Relaxed point defects in Cd3TeS2 (Fdd2)

Each is one defect in a periodic cell, named by the atoms that it adds and removes. Nearby atoms may have rearranged, and its site needn't be the most stable one. Unless it was free, the lattice is the bulk crystal's, which may come from another functional.

One interstitial Cl atom (Cd36ClS24Te12, charge -1), relaxed in r2SCAN+rVV10:
73
Lattice="0 0 12.1144 -12.8681 0 6.0572 0 -12.8701 6.0572" pbc="T T T"
Cd -2.121 -0.31 2.977
Cd -1.943 -4.336 3.18
S -2.153 -2.248 4.63
Te -6.422 -2.068 4.629
S -2.096 -6.376 4.658
Cd -4.282 -6.102 5.967
Cd -4.131 -2.075 6.235
Cd -8.741 -1.992 6.153
Cd -0.155 -1.985 6.152
Cd -0.149 -10.766 6.278
Te -4.297 -8.455 7.413
Te -8.594 -4.353 7.626
S -4.302 -4.189 7.658
S -12.836 -0.021 7.663
S -8.606 0.001 7.688
Cd -6.454 -12.68 9.043
Cd -6.441 -0.216 9.018
Cd -10.585 -8.442 9.167
Cd -2.058 -8.431 9.209
Cd -10.872 -4.409 9.211
Cd -2.278 -4.38 9.175
Cd -6.316 -4.284 9.244
Cd -6.542 -8.483 9.284
Te -2.013 -10.958 10.651
Te -10.773 -10.796 10.671
S -6.558 -10.778 10.656
Cl -4.323 -8.569 10.747
S -10.775 -6.438 10.702
S -6.559 -6.28 10.72
S -2.02 -6.316 10.717
S -6.452 -2.16 10.664
Te -10.714 -2.03 10.666
Te -2.129 -2.007 10.655
Cd -12.863 -6.677 12.137
Cd -8.653 -6.147 12.08
Cd -8.48 -10.847 12.236
Cd -4.263 -6.567 12.23
Cd -4.447 -1.968 12.183
Cd -4.435 -10.725 12.259
Cd -8.428 -2.083 12.27
S -4.289 -12.841 13.712
S -12.867 -8.642 13.738
Te -8.56 -8.454 13.698
Te -0.036 -8.457 13.697
Te -12.836 -4.35 13.684
Te -4.277 -4.291 13.746
S -8.62 -4.186 13.709
S -8.61 -0.014 13.73
S -4.256 -8.646 13.938
Cd -10.724 -12.602 15.141
Cd -2.136 -12.605 15.083
Cd -10.729 -0.226 15.144
Cd -6.63 -4.408 15.233
Cd -10.85 -8.524 15.292
Cd -6.292 -8.455 15.342
Cd -10.58 -4.336 15.328
Cd -2.267 -8.526 15.429
Te -6.482 -10.864 16.747
S -10.662 -10.629 16.74
S -10.732 -2.207 16.729
S -2.086 -10.697 16.752
S -10.665 -6.438 16.751
S -6.46 -6.382 16.771
Cd -12.797 -6.159 18.133
Cd -4.125 -10.889 18.224
Cd -8.557 -6.673 18.18
Cd -12.645 -10.84 18.298
Cd -12.712 -2.088 18.319
Cd -8.72 -10.762 18.39
S -12.846 -12.866 19.807
S -4.283 -12.865 19.802
S -8.555 -8.636 19.789
S -12.843 -4.194 19.758

One interstitial Cl atom (Cd36ClS24Te12, charge +1), loosely relaxed in r2SCAN+rVV10:
73
Lattice="0 0 12.1144 -12.8681 0 6.0572 0 -12.8701 6.0572" pbc="T T T"
S -0.046 0 1.582
Cd -2.22 -0.206 2.931
Cd -1.958 -4.308 3.188
S -2.096 -6.404 4.628
S -2.157 -2.168 4.572
Te -6.402 -1.935 4.602
Cd -4.191 -6.092 6.044
Cd -8.749 -2.189 6.07
Cd -0.169 -1.988 6.141
Cd -0.126 -10.787 6.183
Cd -4.11 -2.061 6.203
S -0.068 -8.666 7.61
Te -4.378 -8.42 7.593
Te -8.54 -4.51 7.592
Te 0 -4.382 7.581
S -4.282 -4.16 7.664
S -8.638 -0.257 7.682
S -0.011 -0.009 7.708
Cd -6.454 -12.544 9.022
Cd -10.906 -4.339 9.036
Cd -6.486 -0.487 9.011
Cd -2.066 -8.474 9.138
Cd -10.499 -8.476 9.216
Cd -6.636 -8.537 9.246
Cd -6.276 -4.421 9.227
Cd -2.262 -4.371 9.177
S -10.768 -6.346 10.544
Te -2.209 -10.824 10.64
S -2.083 -6.43 10.624
S -6.453 -10.617 10.703
S -6.453 -6.485 10.741
S -6.464 -2.35 10.711
Te -10.728 -2.074 10.655
Te -2.158 -2.01 10.652
Te -10.615 -10.806 10.772
Cd -8.648 -5.908 11.877
Cd -4.2 -6.593 11.984
Cd -12.796 -6.686 12.063
Cd -4.453 -1.997 12.209
Cd -4.468 -10.79 12.278
Cd -8.458 -2.08 12.283
Cd -8.305 -11.043 12.358
Cl -9.524 -8.011 13.108
S -4.026 -8.6 13.574
S -0.052 -4.22 13.608
S -4.344 -12.86 13.738
Te -4.251 -4.375 13.685
S -8.576 -4.211 13.711
S -8.63 -0.035 13.774
Te -7.948 -9.552 14.851
Cd -10.777 -12.689 15.089
Cd -2.177 -12.618 15.084
Cd -5.797 -7.851 15.064
Cd -10.608 -4.349 15.25
Cd -6.556 -4.258 15.226
Cd -10.761 -0.203 15.193
Cd -11.038 -8.568 15.348
Cd -2.118 -8.474 15.288
S -10.829 -10.723 16.713
S -2.099 -10.621 16.67
S -10.683 -6.465 16.676
S -10.771 -2.253 16.696
Te -6.544 -11.062 16.751
S -6.374 -6.25 16.81
Cd -8.566 -6.788 18.072
Cd -12.828 -6.219 18.096
Cd -4.077 -10.727 18.197
Cd -12.799 -10.9 18.277
Cd -12.738 -2.076 18.3
Cd -8.891 -10.867 18.364
S -4.358 -12.77 19.686
S -8.561 -8.723 19.704
Te -12.757 -8.501 19.707

One interstitial Cl atom (Cd36ClS24Te12, atomic moments summing to 0.7 μB), relaxed in r2SCAN+rVV10:
73
Lattice="0 0 12.1144 -12.8681 0 6.0572 0 -12.8701 6.0572" pbc="T T T"
Cd -1.997 -4.327 3.211
Cd -2.239 -0.317 3.153
S -2.148 -6.408 4.663
S -2.218 -2.299 4.733
Te -6.454 -2.107 4.669
Cd -0.202 -10.167 5.766
Cd -4.279 -6.207 6.075
Cd -8.758 -2.036 6.212
Cd -0.163 -2.019 6.169
Cd -4.196 -2.147 6.311
Cl -1.385 -12.068 6.931
Te -4.286 -8.537 7.621
Te -8.591 -4.401 7.678
S -4.294 -4.263 7.72
S -8.457 -0.005 7.692
S -4.25 -0.016 7.688
S -0.007 -0.009 7.681
S -12.496 -0.86 8.492
Cd -6.558 -12.69 9.126
Cd -6.349 -0.224 9.117
Cd -10.519 -8.472 9.212
Cd -1.995 -8.457 9.161
Cd -10.901 -4.485 9.212
Cd -6.539 -8.573 9.267
Cd -6.305 -4.338 9.273
Cd -2.298 -4.348 9.279
Te -10.679 -10.869 10.693
Te -2.122 -10.814 10.68
S -6.422 -10.687 10.695
S -6.461 -6.45 10.675
S -2.139 -6.444 10.691
S -6.407 -2.222 10.698
Te -10.667 -2.129 10.736
S -10.707 -6.474 10.752
Te -2.074 -1.997 10.751
Cd -4.306 -6.64 12.02
Cd -12.867 -6.538 12.106
Cd -8.562 -6.207 12.109
Cd -8.38 -10.825 12.274
Cd -4.412 -10.807 12.277
Cd -8.346 -2.115 12.334
Cd -4.418 -2.008 12.265
S -4.38 -8.615 13.598
S -12.828 -8.519 13.712
Te -8.534 -8.477 13.745
Te -4.27 -4.404 13.697
S -0.023 -4.42 13.727
S -8.564 -4.241 13.727
S -8.653 -0.021 13.744
Te -12.855 -4.33 13.777
S -4.436 -0.074 13.866
Cd -2.382 -8.295 15.091
Cd -10.785 -0.295 15.138
Cd -2.115 -12.585 15.151
Cd -10.415 -12.534 15.264
Cd -10.834 -8.506 15.299
Cd -6.237 -8.522 15.325
Cd -6.56 -4.451 15.263
Cd -10.537 -4.33 15.338
S -2.285 -10.415 16.439
Te -6.339 -10.863 16.833
S -10.652 -10.587 16.797
S -6.402 -6.46 16.787
S -10.674 -6.433 16.759
S -10.747 -2.225 16.783
Cd -12.85 -6.302 18.092
Cd -8.538 -6.674 18.163
Cd -12.69 -10.871 18.285
Cd -3.931 -10.978 18.362
Cd -8.651 -10.766 18.384
Cd -12.673 -2.228 18.469
S -8.53 -8.64 19.783
Te -12.825 -8.515 19.767
